Relaxed structures: Os3Lu on amorphous SiO2

The learned potential PET-MAD made the oxide and the electrode by melting and quenching. DFT then relaxed the atoms toward forces of 0.1 eV/Å.

A periodic stack of oxide and electrode (Lu17O68Os50Si34), relaxed in r2SCAN:
169
Lattice="10.5 0 0 0 10.5 0 0 0 25.057" pbc="T T T"
O 5.64 2.941 0.015
O 8.553 2.271 0.447
Si 3.368 5.511 0.467
O 4.944 9.011 0.469
O 7.513 9.423 0.522
O 2.547 4.102 0.611
Si 6.14 4.379 0.575
Si 3.692 10.002 0.847
O 4.861 5.249 0.975
O 0.561 2.3 1.061
Si 10.256 6.533 1.115
O 0.242 4.986 1.29
O 8.652 6.565 1.329
O 2.437 9.175 1.431
Si 1.241 3.729 1.489
O 2.752 6.602 1.459
Si 9.597 1.763 1.569
O 9.426 0.152 1.844
O 7.173 4.419 1.824
O 4.08 0.58 2.01
Si 7.917 9.96 2
O 0.484 7.514 2.197
Si 2.074 7.828 2.241
O 7.046 0.785 2.396
Si 7.891 5.714 2.499
O 9.276 2.589 2.926
O 1.621 3.464 3.062
O 7.577 8.928 3.181
O 6.794 6.525 3.322
Si 4.325 1.202 3.471
O 5.437 2.435 3.463
O 9.11 5.351 3.498
Si 6.628 1.335 3.845
O 2.634 7.972 3.761
O 3.379 5.512 3.995
O 2.936 1.438 4.229
Si 6.84 7.854 4.339
Si 1.767 2.548 4.393
O 5.402 0.329 4.477
Si 9.356 2.326 4.514
Si 3.707 7.036 4.576
O 5.101 7.803 4.583
O 7.911 1.577 4.812
O 0.378 1.762 4.753
Si 9.689 5.252 4.985
O 0.772 5.581 4.97
Si 2.319 5.187 5.223
O 9.314 3.682 5.408
O 2.281 3.588 5.561
O 8.893 6.022 6.109
O 3.052 6.458 6.093
Lu 8.285 7.909 6.924
Lu 4.9 0.057 6.973
Lu 8.041 4.289 7.468
Lu 2.19 1.674 8.489
Os 10.303 0.323 8.619
Lu 3.484 6.586 8.55
Os 7.885 0.662 8.662
Os 6.333 9.298 8.703
Os 6.615 6.744 8.803
Os 1.619 9.129 8.823
Os 5.247 1.931 9.135
Os 10.006 2.909 9.223
Os 5.834 4.472 9.343
Os 9.209 5.631 9.476
Os 1.12 4.706 9.642
Os 3.856 9.675 9.686
Os 3.495 3.762 9.94
Os 7.482 2.733 10.049
Os 0.848 7.169 10.053
Lu 8.958 8.729 10.074
Os 5.627 7.976 10.851
Os 3.726 1.281 11.035
Os 9.542 1.323 11.054
Os 7.32 5.852 11.135
Os 1.427 2.44 11.16
Lu 6.509 0.169 11.274
Os 4.532 5.647 11.251
Lu 1.36 10.067 11.404
Os 3.167 7.731 11.461
Lu 9.602 4.199 11.909
Os 1.949 5.484 11.896
Os 7.611 7.974 12.42
Os 3.684 3.453 12.469
Os 0.077 7.724 12.499
Os 6.307 4.059 12.595
Os 7.904 2.058 12.841
Os 8.98 10.026 12.787
Os 4.234 9.627 12.875
Os 5.209 1.594 13.334
Os 0.078 1.627 13.498
Os 2.674 1.112 13.707
Lu 5.485 6.829 13.699
Os 1.538 3.653 13.795
Os 8.196 5.834 13.808
Os 0.196 5.718 14.093
Os 0.585 9.739 14.237
Os 6.661 9.767 14.171
Lu 2.406 7.421 14.313
Os 8.92 8.243 14.703
Os 6.25 4.161 15.026
Os 8.946 0.456 15.189
Os 3.871 3.101 15.233
Os 4.533 0.228 15.372
Os 6.819 1.774 15.354
Lu 9.238 3.552 15.485
Os 4.665 8.161 15.938
Os 1.866 4.804 16.016
Os 4.278 5.651 15.979
Os 2.349 9.664 16.016
Lu 1.49 1.748 16.288
Os 10.157 6.642 16.397
Os 0.009 9.084 16.573
Lu 7.14 6.319 16.695
Lu 7.033 9.62 16.987
Lu 5.171 1.945 17.558
Lu 2.451 7.277 17.68
Os 0.528 5.085 17.942
O 6.514 0.457 18.647
O 8.895 1.226 19.505
Si 6.736 7.829 19.496
O 1.301 1.253 19.713
O 6.264 6.225 19.703
Si 7.32 0.997 19.913
O 4.019 1.883 20.013
O 6.562 2.42 20.249
Si 10.258 1.296 20.349
O 0.816 5.052 20.353
O 5.578 8.711 20.462
Si 2.587 1.496 20.722
O 4.852 4.298 20.77
O 7.822 8.067 20.837
Si 5.133 2.727 20.937
O 10.164 2.738 21.142
Si 5.884 5.514 21.098
O 10.262 0.038 21.348
O 7.207 0.125 21.289
Si 0.871 3.754 21.439
O 2.211 2.866 21.512
O 2.67 6.594 21.499
Si 1.159 6.083 21.64
Si 6.751 9.072 21.558
O 2.874 0.312 21.777
O 7.198 4.863 21.801
O 0.228 7.314 22.038
O 5.166 6.513 22.166
O 4.965 2.293 22.492
O 0.97 4.812 22.681
Si 3.715 6.965 22.698
Si 10.234 10.318 22.936
O 3.511 8.55 22.995
O 7.402 2.19 23.169
Si 7.936 5.095 23.219
O 8.531 6.57 23.223
O 6.446 8.845 23.154
Si 2.731 9.962 23.154
Si 9.776 7.54 23.347
O 9.269 9.085 23.332
O 1.161 9.777 23.43
O 9.099 3.978 23.535
O 9.87 1.265 23.567
Si 5.92 2.015 23.776
Si 8.796 2.426 23.917
O 3.347 6.101 24.016
O 5.825 0.532 24.314
O 6.832 5.088 24.371
O 3.24 0.21 24.507
Si 6.218 9.513 24.614
O 0.088 7.134 24.696

A periodic stack of oxide and electrode (Lu17O68Os50Si34), relaxed in r2SCAN:
169
Lattice="10.5 0 0 0 10.5 0 0 0 26.5912" pbc="T T T"
O 6.582 7.068 0.314
O 5.182 4.761 0.39
Si 3.229 7.84 0.479
Si 5.018 3.208 0.813
O 9.126 3.413 1.03
O 7.956 9.272 0.955
O 6.51 2.642 1.065
Si 0.054 4.197 1.068
O 1.355 3.239 1.206
Si 5.603 6.126 1.155
O 2.656 9.081 1.341
O 4.221 6.943 1.409
Si 7.926 2.673 1.842
O 8.374 1.155 2.087
O 3.977 3.074 2.058
O 2.202 1.05 2.24
Si 2.414 2.652 2.286
Si 8.353 10.059 2.29
O 10.486 5.179 2.359
O 6.442 5.699 2.478
Si 2.644 10.044 2.626
O 9.829 9.629 2.774
O 7.63 3.445 3.251
O 4.107 10.131 3.335
O 7.297 9.671 3.458
O 2.038 3.347 3.689
Si 7.197 4.941 3.694
Si 10.173 5.791 3.813
O 0.072 7.335 3.816
O 1.694 9.4 3.766
Si 0.168 8.925 3.964
O 8.58 5.665 4.161
O 4.92 7.313 4.378
Si 4.249 0.198 4.847
O 6.075 4.945 4.897
O 5.774 0.712 5.007
Si 2.011 4.234 5.014
O 0.634 5.114 4.961
Si 7.069 10.237 4.954
O 3.144 1.292 5.144
O 3.357 5.18 5.107
Si 4.794 5.884 5.198
O 8.326 0.604 5.436
O 10.156 9.305 5.454
O 0.5 1.274 5.552
Si 5.173 8.198 5.745
O 6.652 8.88 5.841
O 4.104 9.418 5.929
Si 9.817 0.289 6.081
Si 1.966 1.547 6.328
O 1.993 3.287 6.337
O 4.937 6.799 6.657
O 9.557 0.438 7.646
Lu 10.459 6.097 8.323
Lu 3.178 10.391 8.485
Lu 8.026 1.73 8.775
Lu 2.075 3.298 8.801
Lu 3.839 6.242 8.761
Lu 7.266 7.639 9.03
Os 0.281 10.124 9.27
Os 5.514 4.027 9.651
Os 9.865 3.872 9.868
Os 7.765 4.997 10.092
Os 2.032 8.221 10.102
Os 4.563 1.793 10.244
Os 9.851 7.838 10.301
Os 4.854 8.115 10.426
Os 5.987 10.295 10.403
Os 1.587 5.841 10.538
Os 8.374 10.036 10.509
Os 1.921 1.243 10.64
Os 9.879 1.618 10.944
Os 3.638 4.241 11.241
Os 5.611 6.001 11.296
Os 3.345 9.922 11.488
Os 1.18 3.435 11.669
Os 0.598 9.695 11.736
Lu 6.654 2.841 12.019
Os 9.804 5.336 11.982
Lu 7.735 8.037 12.261
Os 3.366 2.125 12.743
Lu 3.429 7.271 12.805
Os 0.422 7.362 12.81
Os 8.662 0.474 12.909
Os 7.524 5.416 12.94
Os 0.854 1.319 13.152
Os 9.407 3.011 13.283
Lu 5.47 10.484 13.323
Os 1.796 5.152 13.369
Os 4.678 4.682 13.517
Os 2.331 9.633 13.724
Os 9.905 9.231 14.111
Os 5.975 7.013 14.318
Os 7.634 1.845 14.722
Os 10.068 4.984 14.654
Os 5.231 2.519 14.947
Os 8.62 7.141 14.915
Os 2.823 3.518 15.041
Os 7.503 9.472 15.098
Os 2.86 1.042 15.29
Os 0.476 2.531 15.393
Lu 6.819 4.752 15.595
Os 3.689 5.855 15.631
Lu 1.229 7.423 15.647
Os 0.613 10.454 15.735
Lu 4.267 8.792 15.925
Os 9.022 0.921 16.592
Os 8.974 3.476 16.708
Os 1.321 4.798 16.666
Os 6.882 7.517 16.871
Os 4.528 1.02 17.067
Os 6.724 2.347 17.137
Os 4.45 3.759 17.136
Os 9.348 5.933 17.074
Os 6.68 10.291 17.304
Os 5.018 6.236 17.59
Lu 9.357 8.826 17.615
Lu 1.997 2.289 17.866
O 0.72 8.822 18.51
Lu 7.272 4.965 18.852
Si 0.102 5.618 19.085
Lu 5.66 8.632 19.149
O 1.101 1.601 20.033
O 0.371 4.224 19.99
Si 0.864 8.34 19.994
O 0.92 6.706 20.069
O 2.027 9.406 20.628
O 8.034 5.447 20.722
Si 0.261 2.871 20.803
O 9.991 8.693 20.863
O 9.239 2.41 20.956
Si 1.682 0.418 21.113
O 6.63 2.231 21.551
O 8.348 0.061 21.762
O 2.904 1.26 21.794
Si 8.146 1.654 21.854
O 6.172 6.897 21.906
Si 7.454 5.85 22.125
Si 9.701 9.712 22.071
O 0.457 0.245 22.18
O 3.395 6.626 22.225
O 0.996 2.995 22.26
O 3.405 3.962 22.434
Si 2.52 2.61 22.659
Si 4.868 7.062 22.846
O 6.829 4.576 22.915
Si 6.666 2.996 23.034
O 8.499 6.566 23.143
Si 3.342 5.344 23.284
O 8.095 2.243 23.407
O 4.893 8.578 23.371
O 9.525 8.969 23.477
O 5.441 2.659 24.001
O 4.745 5.879 23.999
Si 9.355 7.504 24.122
O 2.809 2.193 24.195
O 2.22 5.219 24.437
O 0.313 6.888 24.416
O 4.543 0.275 24.646
Si 4.281 1.842 24.768
Si 4.998 9.262 24.828
Si 1.209 6.019 25.426
O 6.515 9.207 25.37
O 8.669 7.69 25.569
O 4.035 8.469 25.835
O 4.311 2.293 26.299
O 0.262 5.026 26.289
Si 7.431 8.318 26.361
O 2.022 6.941 26.488

A periodic stack of oxide and electrode (Lu17O68Os50Si34), relaxed in r2SCAN:
169
Lattice="10.5 0 0 0 10.5 0 0 0 27.5594" pbc="T T T"
O 4.828 2.782 0.068
Si 8.94 8.471 1.007
O 7.479 9.156 1.005
O 2.947 1.317 1.183
Si 6.215 10.156 1.165
O 6.525 1.274 1.349
Si 5.623 2.619 1.467
O 9.934 9.543 1.642
O 6.167 4.127 1.936
O 9.227 7.105 1.851
O 0.646 1.159 2.211
O 1.461 6.931 2.179
O 3.592 5.213 2.344
Si 2.167 1.628 2.573
O 5.565 9.751 2.575
O 4.505 2.699 2.71
O 4.095 7.666 2.666
Si 10.17 0.069 2.822
Si 10.459 6.57 2.757
Si 4.815 4.306 2.912
O 10.392 4.966 2.888
Si 2.911 6.6 2.857
O 1.774 3.153 3.004
O 8.786 0.694 3.435
Si 5.006 8.641 3.591
O 2.798 0.833 3.794
Si 0.525 3.793 3.798
O 0.427 9.86 4.062
O 9.769 2.921 4.307
O 10.264 7.149 4.263
O 5.073 4.792 4.418
O 2.555 6.556 4.449
O 6.238 7.869 4.383
O 4.023 9.322 4.643
Si 8.867 1.658 4.754
Si 3.534 0.292 5.178
O 4.751 1.475 5.223
O 1.232 4.338 5.164
O 7.4 2.091 5.279
Si 2.022 5.643 5.646
Si 0.415 10.255 5.628
Si 10.032 7.414 5.826
O 9.728 0.85 5.891
Si 6.752 7.557 5.918
O 1.883 0.356 6.042
Si 4.994 4.931 6.035
Si 5.989 2.008 6.113
O 8.398 7.248 6.069
O 5.965 6.19 6.422
O 10.497 8.863 6.353
O 3.391 5.221 6.468
O 0.799 6.425 6.549
O 5.581 3.525 6.622
O 6.311 8.843 6.806
O 4.01 10.341 6.804
O 6.278 0.96 7.378
Si 5.367 9.945 7.657
Lu 2.647 0.789 8.213
Lu 1.488 5.982 8.892
Os 4.937 7.362 9.118
Lu 7.058 0.904 9.657
Os 0.792 9.211 9.681
Os 4.559 9.777 9.87
Lu 8.022 5.621 10.175
Os 2.774 7.954 10.291
Os 3.079 3.157 10.357
Os 4.075 5.546 10.423
Os 9.027 8.641 10.497
Os 6.631 8.273 10.577
Os 1.992 0.503 10.773
Os 5.717 3.606 10.824
Os 9.809 0.657 10.915
Os 4.598 1.349 11.137
Os 10.498 6.795 11.125
Os 8.676 2.84 11.161
Os 1.877 5.067 11.548
Os 0.944 2.685 11.676
Os 5.855 6.15 11.957
Os 9.847 4.681 12.399
Os 3.366 9.59 12.377
Os 8.107 10.021 12.446
Os 6.75 1.845 12.554
Os 3.002 7.151 12.789
Lu 0.599 9.166 12.833
Os 7.318 4.319 12.92
Os 5.69 8.645 12.894
Lu 8.323 7.181 13.11
Lu 4.317 3.777 13.184
Os 2.045 1.175 13.401
Os 4.714 0.843 13.667
Lu 9.448 1.769 13.728
Os 0.535 6.558 13.89
Lu 1.448 3.916 14.325
Os 4.948 6.474 14.315
Os 6.911 0.098 14.583
Os 9.173 4.733 14.873
Os 9.119 9.297 14.934
Os 2.649 6.595 15.26
Os 6.624 8.049 15.31
Lu 3.73 9.245 15.297
Os 3.324 1.942 15.467
Lu 6.518 2.754 15.492
Os 0.867 0.501 15.553
Os 6.974 5.512 15.678
Os 3.926 4.51 16.048
Os 9.155 7.063 16.04
Os 0.824 8.489 16.016
Os 8.763 0.817 16.431
Os 9.898 2.942 16.43
Os 0.736 5.512 16.569
Os 4.75 6.817 16.979
Os 5.094 0.688 17.063
Os 1.776 3.127 17.063
Os 7.009 9.736 17.099
Os 7.152 7.167 17.732
Os 2.538 7.784 17.723
Os 6.037 4.63 17.782
Lu 2.274 0.304 17.889
Os 4.314 2.812 17.907
Lu 8.923 4.959 18.147
Lu 9.464 8.956 18.418
Lu 7.189 1.894 18.599
Lu 3.045 5.136 18.77
Lu 5.018 8.934 18.967
Si 2.325 7.748 19.922
O 8.836 9.865 20.276
O 3 6.425 20.778
O 1.309 8.343 21.031
O 5.159 8.67 21.01
O 7.648 7.848 21.589
O 1.096 0.354 21.716
Si 8.444 9.287 21.712
O 5.436 6.226 21.928
Si 6.058 7.754 21.965
Si 3.843 6.137 22.176
Si 0.873 9.3 22.239
O 1.268 3.026 22.273
O 3.307 4.662 22.575
O 9.823 9.045 22.573
O 7.492 10.207 22.716
Si 0.874 1.541 22.794
Si 1.893 4.216 23.214
O 3.51 7.196 23.326
O 9.887 1.485 23.534
O 0.893 5.493 23.465
O 5.968 8.261 23.521
O 1.736 8.99 23.558
Si 6.782 9.553 24.041
O 1.614 1.056 24.186
Si 2.771 8.105 24.431
O 2.141 3.598 24.673
O 9.965 7.315 24.8
O 5.772 0.022 24.875
Si 0.148 1.027 24.948
Si 0.642 6.212 24.938
O 7.924 9.035 25.061
O 1.96 7.059 25.376
O 3.705 9 25.391
Si 9.402 8.661 25.543
O 10.253 10.073 25.514
O 0.136 2.277 25.992
Si 1.196 3.535 25.992
O 0.431 4.984 26.017
Si 4.587 10.24 25.966
O 3.598 1.011 26.195
O 9.372 8.164 27.067
O 2.26 3.233 27.159
Si 3.382 2.084 27.391
O 5.27 9.928 27.421
